Relaxed crystal structures

Y3MgSn2 (Immm), relaxed in r2SCAN:
{"group": "Immm", "cell": {"a": 4.491, "b": 4.514, "c": 16.388}, "sites": [["Y", "2a", 0, 0, 0], ["Y", "4j", 0.5, 0, 0.327], ["Mg", "2c", 0.5, 0.5, 0], ["Sn", "4j", 0.5, 0, 0.136]]}

Y3MgSn2 (P312), relaxed in r2SCAN:
{"group": "P312", "cell": {"a": 9.213, "c": 6.533}, "sites": [["Mg", "1a", 0, 0, 0], ["Mg", "1b", 0, 0, 0.5], ["Mg", "1c", "1/3", "2/3", 0], ["Y", "1d", "1/3", "2/3", 0.5], ["Y", "1e", "2/3", "1/3", 0], ["Y", "1f", "2/3", "1/3", 0.5], ["Y", "6l", 0.2896, -0.0054, 0.2452], ["Sn", "6l", 0.6332, 0.004, 0.253]]}

Y3MgSn2 (P4/mmm), relaxed in r2SCAN:
{"group": "P4/mmm", "cell": {"a": 4.486, "c": 16.336}, "sites": [["Mg", "2f", 0, 0.5, 0], ["Y", "2e", 0, 0.5, 0.5], ["Sn", "2g", 0, 0, 0.131], ["Y", "2h", 0.5, 0.5, 0.1615], ["Y", "2g", 0, 0, 0.3189], ["Sn", "2h", 0.5, 0.5, 0.3583]]}

Y3MgSn2 (P-3m1), relaxed in r2SCAN:
{"group": "P-3m1", "cell": {"a": 5.311, "c": 6.526}, "sites": [["Mg", "1a", 0, 0, 0], ["Y", "1b", 0, 0, 0.5], ["Sn", "2d", "1/3", "2/3", 0.2829], ["Y", "2d", "1/3", "2/3", 0.7859]]}

Y3MgSn2 (Pmn21), relaxed in r2SCAN:
{"group": "Pmn2_1", "cell": {"a": 4.474, "b": 7.867, "c": 9.41}, "sites": [["Y", "2a", 0, 0.7964, 0.68], ["Y", "2a", 0, 0.2843, 0.8386], ["Mg", "2a", 0, 0.8963, 0.0709], ["Y", "2a", 0, 0.3796, 0.4536], ["Sn", "2a", 0, 0.0004, 0.3758], ["Sn", "2a", 0, 0.4994, 0.1469]]}

Y3MgSn2 (Pnma), relaxed in r2SCAN:
{"group": "Pnma", "cell": {"a": 12.197, "b": 4.645, "c": 11.561}, "sites": [["Y", "4c", 0.3503, 0.25, 0.4117], ["Y", "4c", 0.0411, 0.25, 0.3701], ["Y", "4c", 0.2139, 0.25, 0.6888], ["Mg", "4c", 0.1249, 0.25, 0.1082], ["Sn", "4c", 0.4907, 0.25, 0.6704], ["Sn", "4c", 0.3205, 0.25, -0.0187]]}

Y3MgSn2 (P-62m), relaxed in r2SCAN:
{"group": "P-62m", "cell": {"a": 8.002, "c": 8.96}, "sites": [["Y", "6i", 0.5918, 0, 0.2437], ["Mg", "3f", 0.2543, 0, 0], ["Y", "3g", 0.249, 0, 0.5], ["Sn", "2c", "1/3", "2/3", 0], ["Sn", "2d", "1/3", "2/3", 0.5], ["Sn", "2e", 0, 0, 0.2359]]}

Y3MgSn2 (P-4m2), relaxed in r2SCAN:
{"group": "P-4m2", "cell": {"a": 4.497, "c": 8.202}, "sites": [["Mg", "1a", 0, 0, 0], ["Y", "1b", 0.5, 0.5, 0], ["Sn", "2g", 0, 0.5, 0.2641], ["Y", "2g", 0, 0.5, 0.6479]]}

Y3MgSn2 (P42/mmc), relaxed in r2SCAN:
{"group": "P4_2/mmc", "cell": {"a": 4.508, "c": 16.345}, "sites": [["Y", "2a", 0, 0, 0], ["Mg", "2b", 0.5, 0.5, 0], ["Y", "4i", 0, 0.5, 0.3275], ["Sn", "4i", 0, 0.5, 0.1361]]}

Y3MgSn2 (Pmmn), relaxed in r2SCAN:
{"group": "Pmmn", "origin": 1, "cell": {"a": 16.385, "b": 4.492, "c": 9.032}, "sites": [["Y", "2b", 0, 0.5, 0.6174], ["Y", "2a", 0, 0, 0.888], ["Mg", "2b", 0, 0.5, 0.1413], ["Mg", "2a", 0, 0, 0.3582], ["Sn", "4f", 0.1359, 0, 0.6229], ["Sn", "4f", 0.1374, 0, 0.1276], ["Y", "4f", 0.3285, 0, 0.6311], ["Y", "4f", 0.3271, 0, 0.1202]]}

Y3MgSn2 (P-31m), relaxed in r2SCAN:
{"group": "P-31m", "cell": {"a": 9.113, "c": 14.149}, "sites": [["Mg", "6i", 0.2261, 0.7739, 0], ["Y", "6k", 0.2297, 0, 0.1831], ["Sn", "6k", 0.6031, 0, 0.1598], ["Y", "4h", "1/3", "2/3", 0.2481], ["Y", "6k", 0.7532, 0, 0.3912], ["Sn", "6k", 0.3942, 0, 0.3849], ["Y", "2d", "1/3", "2/3", 0.5]]}

Y3MgSn2 (Cmcm), relaxed in r2SCAN:
{"group": "Cmcm", "cell": {"a": 16.367, "b": 6.42, "c": 6.353}, "sites": [["Y", "4a", 0, 0, 0], ["Mg", "4b", 0, 0.5, 0], ["Sn", "8g", 0.1374, 0.242, 0.25], ["Y", "8g", 0.3285, 0.2317, 0.25]]}

Ca3MgSn2 (Pmn21), no spin, relaxed in r2SCAN:
{"group": "Pmn2_1", "cell": {"a": 4.86, "b": 7.946, "c": 9.203}, "sites": [["Ca", "2a", 0, 0.7785, 0.68], ["Ca", "2a", 0, 0.27, 0.8165], ["Mg", "2a", 0, 0.8886, 0.0599], ["Ca", "2a", 0, 0.3998, 0.4326], ["Sn", "2a", 0, 0.0034, 0.3847], ["Sn", "2a", 0, 0.5131, 0.1143]]}

Ca3MgSn2 (Immm), no spin, relaxed in r2SCAN:
{"group": "Immm", "cell": {"a": 4.903, "b": 4.304, "c": 17.077}, "sites": [["Ca", "2a", 0, 0, 0], ["Ca", "4j", 0.5, 0, 0.3215], ["Mg", "2c", 0.5, 0.5, 0], ["Sn", "4j", 0.5, 0, 0.128]]}

Y3MgSn2 (P21/m), relaxed in r2SCAN:
{"group": "P2_1/m", "cell": {"a": 7.775, "b": 4.534, "c": 9.323, "beta": 88.86}, "sites": [["Y", "2e", 0.0408, 0.25, 0.6719], ["Y", "2e", 0.5368, 0.25, 0.8286], ["Mg", "2e", 0.1363, 0.25, 0.0565], ["Y", "2e", 0.6427, 0.25, 0.4437], ["Sn", "2e", 0.2453, 0.25, 0.3524], ["Sn", "2e", 0.7562, 0.25, 0.1198]]}

Y3MgSn2 (Pmc21), relaxed in r2SCAN:
{"group": "Pmc2_1", "cell": {"a": 4.506, "b": 9.398, "c": 7.782}, "sites": [["Y", "2a", 0, 0.4228, 0.02], ["Mg", "2a", 0, 0.8073, 0.12], ["Sn", "2a", 0, 0.1066, 0.231], ["Y", "2b", 0.5, 0.081, 0.9348], ["Y", "2b", 0.5, 0.6925, 0.8439], ["Sn", "2b", 0.5, 0.3778, 0.7303]]}
